Relaxed structures from a DFT study of these cases:
- the reaction Hf(CH3COO)* + F* + CH3COOH(g) → Hf(CH3COO)2* + HF(g) at a top Hf atom (originally bonded to 6 F) on HfF4(100)
- the reaction Hf(CH3COO)2* + 2 F* → Hf vacancy + HfF2(CH3COO)2(g) at a top Hf atom (originally bonded to 6 F) on HfF4(100)
- the reaction Hf* + 4 F* → Hf vacancy + HfF4(g) at a top Hf atom (originally bonded to 6 F) on HfF4(100)
- the reaction Hf* + 4 F* + 2 CH3COOH(g) → Hf vacancy + HfF2(CH3COO)2(g) + 2 HF(g) at a top Hf atom (originally bonded to 6 F) on HfF4(100)
- the etch reaction HfF4(s) + 2 CH3COOH(g) → HfF2(CH3COO)2(g) + 2 HF(g) of bulk HfF4 (C2/c)
- a top Hf atom (originally bonded to 6 F) carrying 1 CH3COO (the surface has 1 F fewer) on HfF4(100)
- a top Hf atom (originally bonded to 6 F) carrying 2 CH3COO (the surface has 2 F fewer) on HfF4(100)

They can include metastable forms and reference structures, such as a clean host or a free molecule. Learned potentials proposed many of the starting structures, and made any amorphous part.

A slab (4 C, 126 F, 6 H, 32 Hf and 4 O atoms), relaxed in r2SCAN+rVV10 with the first 54 atoms held:
172
Lattice="12.5099 0 0 -3.1301 12.1119 0 0 0 32.5" pbc="T T F"
F 6.862 3.337 6
F -0.847 4.198 6.009
F -0.958 9.393 6
F 3.844 10.254 6.009
F 12.185 1.041 6.611
F 3.534 3.062 6.595
F 4.365 7.097 6.611
F 8.224 9.118 6.595
F 9.27 5.714 6.898
F 1.45 11.769 6.898
F 7.005 0.626 7.086
F -0.815 6.682 7.086
F 9.272 3.13 7.294
F 1.452 9.186 7.294
Hf 7.364 2.529 7.61
Hf 10.753 4.718 7.566
Hf -0.456 8.585 7.61
Hf 2.933 10.774 7.566
F 1.586 2.205 8.095
F 6.276 8.261 8.095
F 4.196 5.037 8.199
F 8.885 11.093 8.199
F 5.468 2.561 8.308
F 10.158 8.617 8.308
F 11.482 2.902 8.389
F 3.661 8.958 8.389
Hf -0.117 1.059 8.47
Hf 3.429 3.119 8.461
Hf 4.573 7.115 8.47
Hf 8.118 9.175 8.461
F 7.421 4.031 8.985
F -0.319 5.206 9.028
F -0.399 10.087 8.985
F 4.371 11.262 9.028
F 1.973 4.347 9.243
F 6.662 10.404 9.243
F 10.512 0.708 9.254
F 3.602 1.217 9.28
F 8.157 1.512 9.276
F 6.129 6.044 9.302
F 2.691 6.764 9.254
F 8.292 7.274 9.28
F 0.337 7.568 9.277
F -1.691 12.1 9.302
F 9.638 5.04 9.384
F 1.818 11.096 9.384
F 0.243 1.979 10.409
F 4.248 3.604 10.396
Hf 7.881 5.522 10.368
Hf 1.084 5.927 10.354
F 4.932 8.034 10.41
F 8.938 9.661 10.396
Hf 0.06 11.578 10.368
Hf 5.774 11.983 10.354
F 7.163 0.296 11.427
F 0.604 4.204 11.446
F 6.291 4.597 11.418
F 2.772 5.402 11.417
F -0.654 6.364 11.432
F -1.545 10.656 11.397
F 7.462 11.46 11.432
F 4.664 0.391 11.514
F 2.285 0.919 11.508
F 9.447 1.517 11.5
F 8.664 3.91 11.454
F 9.367 6.448 11.492
F 6.98 6.98 11.514
F 1.616 7.579 11.518
F 0.828 9.975 11.478
F 5.298 10.258 11.462
Hf 0.919 2.27 12.33
F 2.784 3.083 12.34
Hf 4.386 4.426 12.306
F 4.688 6.443 12.33
Hf 5.603 8.331 12.337
Hf 9.073 10.484 12.316
F -0.003 0.392 12.364
F 7.47 9.141 12.357
F 5.17 2.571 12.743
F 11.428 2.567 12.715
F 3.609 8.623 12.745
F 9.85 8.624 12.734
Hf 5.961 0.706 13.127
F 7.562 2.047 13.09
Hf 9.436 2.858 13.108
F 10.344 4.748 13.059
Hf 10.649 6.772 13.114
F -0.274 8.127 13.113
Hf 1.605 8.933 13.136
F 2.519 10.802 13.067
F 0.893 3.636 13.917
F 5.682 4.771 13.933
F -2.095 10.814 13.886
F 4.046 0.512 14.025
F 9.726 0.952 14.003
F 1.667 1.24 14
F 8.074 4.175 13.978
F 3.169 4.881 13.962
F -0.257 5.8 14.004
F 8.729 6.559 13.951
F 1.901 7.032 14.004
F 6.301 7.257 13.998
F 5.613 9.665 13.97
F 7.877 10.907 14.025
F 4.446 11.824 14.005
F 0.271 10.235 14.056
F 6.099 1.48 15.044
F 10.148 3.189 15.028
Hf 1.433 5.277 15.064
Hf 7.188 5.68 15.054
F -1.766 7.545 15.073
F 2.344 9.257 15.068
Hf 6.133 11.331 15.117
Hf -0.69 11.749 15.114
F 0.623 0.044 15.985
F 2.247 3.675 16.079
F 8.321 0.772 16.192
F 6.703 3.908 16.177
F -0.148 4.407 16.177
F 8.886 5.174 16.176
F 5.469 6.068 16.186
F 0.561 6.845 16.204
F 7.625 7.309 16.206
F 6.886 9.735 16.242
F -1.176 9.96 16.19
F 4.489 10.439 16.222
F 1.063 11.297 16.222
F 2.892 6.038 16.31
F 10.62 0.01 16.417
F 2.781 1.157 16.463
Hf 6.876 2.014 16.977
Hf 10.463 4.063 16.968
Hf -0.914 8.047 16.991
Hf 2.595 10.188 17.004
F 4.833 2.277 17.09
F 11.359 2.251 17.13
F 10.89 6.096 17.237
F 8.748 2.924 17.301
F 3.309 8.252 17.273
F 0.87 9.057 17.289
F 6.215 0.082 17.367
F 9.608 8.402 17.444
Hf 2.953 2.766 17.83
F 4.185 4.462 17.824
Hf 4.295 6.527 17.784
F 5.619 8.132 17.785
Hf 12.195 0.403 17.858
Hf 7.615 8.654 17.867
F 1.078 1.987 18.088
F 8.417 10.538 18.07
F -1.867 11.643 18.521
O 7.794 6.708 18.735
F 6.783 2.292 18.842
O 1.818 4.318 18.803
F 10.539 4.129 18.86
F -0.754 7.907 18.869
F 2.703 10.163 18.884
O 2.787 6.299 19.148
O 5.734 5.977 19.176
F 11.227 0.795 19.434
C 1.883 5.422 19.401
C 6.996 5.979 19.386
F 3.517 2.114 19.503
F 7.129 9.049 19.658
H 8.509 4.698 20.143
H -0.107 5.399 20.115
C 7.535 5.084 20.442
C 0.876 5.733 20.446
H 6.843 4.278 20.665
H 0.871 6.791 20.688
H 1.132 5.147 21.334
H 7.685 5.694 21.337

A slab (4 C, 126 F, 6 H, 32 Hf and 4 O atoms), relaxed in r2SCAN+rVV10 with the first 54 atoms held:
172
Lattice="12.5099 0 0 -3.1301 12.1119 0 0 0 32.5" pbc="T T F"
F 6.862 3.337 6
F -0.847 4.198 6.009
F -0.958 9.393 6
F 3.844 10.254 6.009
F 12.185 1.041 6.611
F 3.534 3.062 6.595
F 4.365 7.097 6.611
F 8.224 9.118 6.595
F 9.27 5.714 6.898
F 1.45 11.769 6.898
F 7.005 0.626 7.086
F -0.815 6.682 7.086
F 9.272 3.13 7.294
F 1.452 9.186 7.294
Hf 7.364 2.529 7.61
Hf 10.753 4.718 7.566
Hf -0.456 8.585 7.61
Hf 2.933 10.774 7.566
F 1.586 2.205 8.095
F 6.276 8.261 8.095
F 4.196 5.037 8.199
F 8.885 11.093 8.199
F 5.468 2.561 8.308
F 10.158 8.617 8.308
F 11.482 2.902 8.389
F 3.661 8.958 8.389
Hf -0.117 1.059 8.47
Hf 3.429 3.119 8.461
Hf 4.573 7.115 8.47
Hf 8.118 9.175 8.461
F 7.421 4.031 8.985
F -0.319 5.206 9.028
F -0.399 10.087 8.985
F 4.371 11.262 9.028
F 1.973 4.347 9.243
F 6.662 10.404 9.243
F 10.512 0.708 9.254
F 3.602 1.217 9.28
F 8.157 1.512 9.276
F 6.129 6.044 9.302
F 2.691 6.764 9.254
F 8.292 7.274 9.28
F 0.337 7.568 9.277
F -1.691 12.1 9.302
F 9.638 5.04 9.384
F 1.818 11.096 9.384
F 0.243 1.979 10.409
F 4.248 3.604 10.396
Hf 7.881 5.522 10.368
Hf 1.084 5.927 10.354
F 4.932 8.034 10.41
F 8.938 9.661 10.396
Hf 0.06 11.578 10.368
Hf 5.774 11.983 10.354
F 7.159 0.303 11.422
F 8.658 3.904 11.448
F 0.611 4.204 11.446
F 6.287 4.604 11.417
F 2.782 5.409 11.413
F -0.656 6.355 11.438
F -1.538 10.649 11.402
F 7.467 11.462 11.425
F 4.665 0.39 11.511
F 2.284 0.915 11.516
F 9.44 1.514 11.508
F 9.35 6.444 11.517
F 6.976 6.985 11.504
F 1.617 7.578 11.51
F 0.841 9.975 11.469
F 5.298 10.259 11.457
Hf 0.917 2.273 12.335
F 2.782 3.08 12.336
Hf 4.382 4.426 12.306
Hf 5.606 8.329 12.335
Hf 9.079 10.484 12.312
F 0.002 0.391 12.36
F 4.693 6.449 12.362
F 7.47 9.147 12.351
F 5.171 2.572 12.74
F 11.424 2.566 12.708
F 3.606 8.628 12.727
F 9.845 8.623 12.74
F 10.345 4.747 13.046
Hf 5.958 0.708 13.121
F 7.56 2.052 13.106
Hf 9.432 2.867 13.108
Hf 10.65 6.771 13.129
F -0.272 8.123 13.095
Hf 1.606 8.926 13.129
F 2.518 10.805 13.084
F 0.884 3.644 13.918
F 5.683 4.766 13.925
F -2.104 10.819 13.902
F 4.031 0.529 14.009
F 9.741 0.966 14.011
F 1.647 1.246 14.017
F 8.068 4.193 13.97
F 3.17 4.864 13.962
F -0.278 5.802 14.045
F 8.756 6.556 14.033
F 1.891 7.015 13.992
F 6.371 7.27 13.997
F 5.6 9.663 13.951
F 0.271 10.243 14.025
F 7.875 10.925 14.003
F 4.466 11.825 13.968
F 6.092 1.441 15.05
F 10.157 3.204 15.024
Hf 1.449 5.272 15.089
Hf 7.152 5.658 15.081
F -1.739 7.603 15.063
F 2.342 9.226 15.062
Hf 6.13 11.333 15.082
Hf -0.674 11.755 15.108
F 0.644 0.028 16.045
F 2.239 3.621 16.073
F 6.663 3.885 16.14
F 5.383 6.184 16.074
F 6.931 9.705 16.131
F 8.331 0.769 16.174
F -0.146 4.428 16.218
F 8.862 5.143 16.189
F 0.561 6.85 16.216
F -1.082 9.987 16.183
F 4.53 10.442 16.199
F 1.117 11.266 16.188
F 2.89 5.993 16.317
F 7.627 7.224 16.375
F 7.501 12.078 16.433
F 2.813 1.12 16.482
Hf 6.87 2.001 16.982
Hf 10.455 4.072 16.968
Hf -0.895 8.077 16.97
Hf 2.64 10.147 16.991
F 4.835 2.284 17.106
F 11.377 2.258 17.133
F 10.84 6.147 17.223
F 3.48 8.246 17.196
F 9.589 8.624 17.223
F 8.747 2.907 17.286
F 0.923 9.016 17.334
F 6.237 0.055 17.362
Hf 7.658 8.673 17.803
Hf 12.107 0.376 17.886
Hf 2.93 2.739 17.851
F 4.162 4.438 17.905
Hf 4.354 6.481 17.851
F 5.717 8.196 18.086
F 1.108 1.791 18.158
O 6.389 5.704 18.374
F 7.912 10.559 18.371
F -2.16 11.324 18.531
O 1.758 4.231 18.763
F 6.8 2.234 18.852
F 10.522 4.151 18.853
O 2.541 6.32 18.9
F -0.931 8.034 18.852
F 2.793 10.109 18.868
C 1.738 5.407 19.249
F 11.218 0.89 19.469
F 3.534 2.058 19.499
F 8.058 7.897 19.478
C 6.095 5.734 19.613
O 4.957 6.249 19.899
H -0.26 5.331 19.963
C 0.711 5.712 20.28
H 8.021 5.315 20.372
H 0.667 6.775 20.489
C 6.98 5.155 20.643
H 6.802 4.075 20.653
H 0.985 5.163 21.185
H 6.754 5.566 21.622

A slab (4 C, 126 F, 6 H, 32 Hf and 4 O atoms), relaxed in r2SCAN+rVV10 with the first 54 atoms held:
172
Lattice="12.5099 0 0 -3.1301 12.1119 0 0 0 32.5" pbc="T T F"
F 6.862 3.337 6
F -0.847 4.198 6.009
F -0.958 9.393 6
F 3.844 10.254 6.009
F 12.185 1.041 6.611
F 3.534 3.062 6.595
F 4.365 7.097 6.611
F 8.224 9.118 6.595
F 9.27 5.714 6.898
F 1.45 11.769 6.898
F 7.005 0.626 7.086
F -0.815 6.682 7.086
F 9.272 3.13 7.294
F 1.452 9.186 7.294
Hf 7.364 2.529 7.61
Hf 10.753 4.718 7.566
Hf -0.456 8.585 7.61
Hf 2.933 10.774 7.566
F 1.586 2.205 8.095
F 6.276 8.261 8.095
F 4.196 5.037 8.199
F 8.885 11.093 8.199
F 5.468 2.561 8.308
F 10.158 8.617 8.308
F 11.482 2.902 8.389
F 3.661 8.958 8.389
Hf -0.117 1.059 8.47
Hf 3.429 3.119 8.461
Hf 4.573 7.115 8.47
Hf 8.118 9.175 8.461
F 7.421 4.031 8.985
F -0.319 5.206 9.028
F -0.399 10.087 8.985
F 4.371 11.262 9.028
F 1.973 4.347 9.243
F 6.662 10.404 9.243
F 10.512 0.708 9.254
F 3.602 1.217 9.28
F 8.157 1.512 9.276
F 6.129 6.044 9.302
F 2.691 6.764 9.254
F 8.292 7.274 9.28
F 0.337 7.568 9.277
F -1.691 12.1 9.302
F 9.638 5.04 9.384
F 1.818 11.096 9.384
F 0.243 1.979 10.409
F 4.248 3.604 10.396
Hf 7.881 5.522 10.368
Hf 1.084 5.927 10.354
F 4.932 8.034 10.41
F 8.938 9.661 10.396
Hf 0.06 11.578 10.368
Hf 5.774 11.983 10.354
F 7.152 0.302 11.406
F 0.599 4.201 11.449
F 6.288 4.602 11.406
F 2.766 5.401 11.423
F -0.651 6.364 11.432
F -1.541 10.646 11.41
F 7.467 11.458 11.425
F 4.667 0.393 11.499
F 2.283 0.904 11.526
F 9.436 1.511 11.518
F 8.653 3.908 11.461
F 9.359 6.448 11.504
F 6.979 6.988 11.502
F 1.625 7.588 11.499
F 0.84 9.981 11.475
F 5.303 10.263 11.469
Hf 0.915 2.276 12.337
F 2.779 3.072 12.323
Hf 4.385 4.425 12.306
F 4.681 6.446 12.332
Hf 5.606 8.323 12.332
Hf 9.078 10.482 12.313
F 0.001 0.387 12.357
F 7.474 9.146 12.367
F 5.163 2.567 12.734
F 11.424 2.557 12.725
F 3.615 8.64 12.733
F 9.855 8.627 12.75
F 10.357 4.742 13.03
Hf 5.959 0.71 13.102
F 7.551 2.063 13.089
Hf 9.429 2.878 13.117
Hf 10.652 6.764 13.129
F -0.266 8.117 13.107
Hf 1.61 8.915 13.131
F 2.505 10.809 13.1
F 0.904 3.629 13.931
F 5.708 4.762 13.901
F -2.124 10.825 13.925
F 4.485 11.814 13.913
F 4.019 0.527 13.985
F 9.724 0.996 14.035
F 1.627 1.23 14.031
F 8.107 4.172 14.043
F 3.188 4.829 13.968
F -0.257 5.794 14.021
F 8.75 6.54 13.992
F 1.915 6.998 13.96
F 6.316 7.257 13.982
F 5.623 9.644 13.981
F 0.253 10.232 14.02
F 7.86 10.951 14.009
F 6.092 1.42 15.028
F 10.217 3.235 15.038
Hf 1.473 5.279 15.093
Hf 7.134 5.695 15.104
F -1.742 7.55 15.077
F 2.316 9.209 15.061
Hf 6.103 11.332 15.064
Hf -0.651 11.745 15.083
F 0.699 0.011 16.122
F 2.212 3.627 16.14
F 8.298 0.74 16.153
F 6.718 3.878 16.154
F -0.151 4.461 16.202
F 5.413 6.049 16.15
F 0.57 6.868 16.19
F 7.599 7.317 16.23
F 6.984 9.858 16.243
F -1.129 9.986 16.211
F 4.506 10.424 16.175
F 1.101 11.262 16.174
F 8.859 5.215 16.259
F 2.929 6.008 16.263
F 10.589 0.113 16.411
F 2.835 1.145 16.441
Hf 10.45 4.135 16.943
Hf 6.882 1.998 16.965
Hf -0.9 8.066 16.983
Hf 2.627 10.139 17.012
F 4.863 2.344 17.062
F 11.504 2.338 17.145
F 8.801 2.877 17.228
F 6.213 0.067 17.335
F 10.908 6.121 17.32
F 3.363 8.238 17.277
F 9.598 8.408 17.286
F 0.888 9.047 17.32
F 5.718 8.103 17.71
Hf 12.037 0.494 17.776
Hf 2.979 2.695 17.876
Hf 7.635 8.738 17.859
F 4.099 4.417 18.043
Hf 4.311 6.496 17.951
F 8.89 10.62 18.009
F 1.234 1.414 18.32
O 6.233 5.634 18.602
F 6.859 2.21 18.835
O 1.687 3.985 18.838
F 10.495 4.066 18.836
O 2.297 6.14 18.759
F -0.895 8.1 18.875
F 2.685 10.192 18.886
O 7.895 7.064 18.998
C 1.591 5.216 19.214
C 7.255 5.975 19.24
F 11.14 0.714 19.412
F 3.639 1.875 19.438
F 6.979 9.695 19.352
F 4.43 7.069 19.754
H -0.321 4.925 20.116
H 7.401 4.097 20.235
C 7.774 5.113 20.334
C 0.581 5.514 20.268
H 0.367 6.577 20.307
H 8.861 5.139 20.365
H 1.019 5.203 21.222
H 7.4 5.538 21.271

A slab (4 C, 126 F, 6 H, 32 Hf and 4 O atoms), relaxed in r2SCAN+rVV10 with the first 54 atoms held:
172
Lattice="12.5099 0 0 -3.1301 12.1119 0 0 0 32.5" pbc="T T F"
F 6.862 3.337 6
F -0.847 4.198 6.009
F -0.958 9.393 6
F 3.844 10.254 6.009
F 12.185 1.041 6.611
F 3.534 3.062 6.595
F 4.365 7.097 6.611
F 8.224 9.118 6.595
F 9.27 5.714 6.898
F 1.45 11.769 6.898
F 7.005 0.626 7.086
F -0.815 6.682 7.086
F 9.272 3.13 7.294
F 1.452 9.186 7.294
Hf 7.364 2.529 7.61
Hf 10.753 4.718 7.566
Hf -0.456 8.585 7.61
Hf 2.933 10.774 7.566
F 1.586 2.205 8.095
F 6.276 8.261 8.095
F 4.196 5.037 8.199
F 8.885 11.093 8.199
F 5.468 2.561 8.308
F 10.158 8.617 8.308
F 11.482 2.902 8.389
F 3.661 8.958 8.389
Hf -0.117 1.059 8.47
Hf 3.429 3.119 8.461
Hf 4.573 7.115 8.47
Hf 8.118 9.175 8.461
F 7.421 4.031 8.985
F -0.319 5.206 9.028
F -0.399 10.087 8.985
F 4.371 11.262 9.028
F 1.973 4.347 9.243
F 6.662 10.404 9.243
F 10.512 0.708 9.254
F 3.602 1.217 9.28
F 8.157 1.512 9.276
F 6.129 6.044 9.302
F 2.691 6.764 9.254
F 8.292 7.274 9.28
F 0.337 7.568 9.277
F -1.691 12.1 9.302
F 9.638 5.04 9.384
F 1.818 11.096 9.384
F 0.243 1.979 10.409
F 4.248 3.604 10.396
Hf 7.881 5.522 10.368
Hf 1.084 5.927 10.354
F 4.932 8.034 10.41
F 8.938 9.661 10.396
Hf 0.06 11.578 10.368
Hf 5.774 11.983 10.354
F 7.16 0.305 11.422
F 6.291 4.594 11.416
F 2.767 5.4 11.424
F -0.652 6.368 11.431
F -1.54 10.654 11.407
F 7.466 11.46 11.428
F 4.661 0.389 11.517
F 2.28 0.915 11.508
F 9.441 1.515 11.509
F 8.665 3.908 11.453
F 0.601 4.203 11.455
F 9.362 6.443 11.501
F 6.978 6.978 11.515
F 1.626 7.583 11.499
F 0.835 9.966 11.455
F 5.3 10.261 11.463
Hf 0.917 2.273 12.334
F 2.783 3.077 12.325
Hf 4.388 4.423 12.308
F 4.684 6.441 12.327
Hf 5.605 8.327 12.338
Hf 9.072 10.479 12.309
F 0 0.389 12.372
F 7.473 9.136 12.353
F 5.167 2.567 12.747
F 11.429 2.569 12.726
F 3.614 8.628 12.735
F 9.86 8.623 12.73
Hf 5.967 0.707 13.124
F 7.557 2.06 13.101
Hf 9.43 2.87 13.114
F 10.348 4.748 13.06
Hf 10.648 6.767 13.129
F -0.264 8.115 13.118
Hf 1.609 8.924 13.109
F 2.524 10.803 13.056
F 0.917 3.614 13.945
F 5.683 4.768 13.93
F -2.12 10.8 13.904
F 4.056 0.514 14.027
F 9.736 0.964 14.006
F 1.686 1.225 13.995
F 8.08 4.198 13.986
F 3.175 4.842 13.971
F -0.237 5.787 13.985
F 8.727 6.568 13.971
F 1.924 7.017 13.974
F 6.282 7.256 14.005
F 5.622 9.666 13.968
F 0.251 10.25 13.982
F 7.879 10.903 14.018
F 4.463 11.836 13.986
F 10.138 3.202 15.038
F 2.306 9.264 15.031
F 6.1 1.473 15.06
Hf 1.453 5.288 15.073
Hf 7.159 5.692 15.086
F -1.752 7.524 15.08
Hf 6.149 11.334 15.105
Hf -0.682 11.717 15.074
F 0.676 0.086 16.003
F 8.348 0.776 16.195
F 2.234 3.685 16.171
F 6.756 3.891 16.16
F -0.148 4.428 16.172
F 8.895 5.2 16.21
F 5.438 6.006 16.228
F 0.568 6.864 16.165
F 7.591 7.315 16.217
F -1.154 9.951 16.184
F 4.488 10.492 16.179
F 1.058 11.259 16.178
F 2.931 6.024 16.276
F 6.872 9.762 16.276
F 10.648 0.02 16.394
F 2.858 1.129 16.456
Hf 6.923 2.012 16.968
Hf 10.475 4.086 16.966
Hf -0.896 8.043 17.011
Hf 2.614 10.177 16.961
F 11.379 2.255 17.087
F 4.882 2.485 17.089
F 3.434 8.3 17.081
F 6.16 0.103 17.327
F 8.767 2.923 17.324
F 10.926 6.102 17.296
F 0.907 9.041 17.299
F 9.605 8.376 17.379
Hf 12.195 0.453 17.846
Hf 2.994 2.636 17.805
F 5.664 8.086 17.831
Hf 4.224 6.561 17.874
Hf 7.627 8.675 17.886
F 8.579 10.565 17.993
F 1.061 2.234 18.14
F 3.614 4.512 18.261
F -1.78 11.896 18.537
O 2.189 6.643 18.747
F 6.798 2.189 18.841
O 7.816 6.798 18.813
F 2.755 10.119 18.844
F 10.576 4.08 18.851
O 5.88 5.673 18.851
F -0.821 8.052 18.896
C 7.066 5.873 19.257
F 11.197 0.797 19.408
F 3.471 1.965 19.492
F 7.153 9.252 19.622
C 2.655 7.202 19.788
O 3.934 7.334 19.828
H 8.651 4.717 20.082
C 7.618 4.979 20.31
H 7.006 4.092 20.433
H 1.695 8.788 20.727
H 0.808 7.259 20.83
C 1.795 7.709 20.876
H 7.63 5.551 21.243
H 2.276 7.551 21.839

A molecule (4 C, 2 F, 6 H, 1 Hf and 4 O atoms), relaxed in r2SCAN+rVV10:
17
pbc="F F F"
Hf 0.332 -1.489 -0.368
F 2.029 -2.311 -0.554
F -0.86 -2.915 -0.737
O -0.072 -1.399 1.718
C 0.601 -0.311 1.88
C 0.675 0.316 3.225
O 1.166 0.186 0.867
H 1.376 1.144 3.226
H 0.955 -0.436 3.961
H -0.322 0.671 3.494
O 0.458 -0.327 -2.145
C -0.608 0.345 -1.872
C -1.062 1.415 -2.797
O -1.222 0.065 -0.805
H -0.323 2.219 -2.781
H -1.09 1.028 -3.815
H -2.032 1.798 -2.498

A molecule (4 C, 2 F, 6 H, 1 Hf and 4 O atoms), relaxed in r2SCAN+rVV10:
17
pbc="F F F"
Hf 0.573 0.205 -0.679
F 1.599 1.787 -0.489
F 0.629 -0.987 -2.152
O 0.514 -0.882 1.157
C 1.745 -1.251 1.058
C 2.352 -2.096 2.118
O 2.389 -0.864 0.045
H 2.317 -1.554 3.064
H 1.752 -2.997 2.244
H 3.377 -2.351 1.867
O -1.442 0.546 -0.06
C -1.711 1.263 -1.098
C -3.07 1.84 -1.266
O -0.789 1.438 -1.94
H -3.326 2.418 -0.378
H -3.792 1.025 -1.335
H -3.117 2.46 -2.155
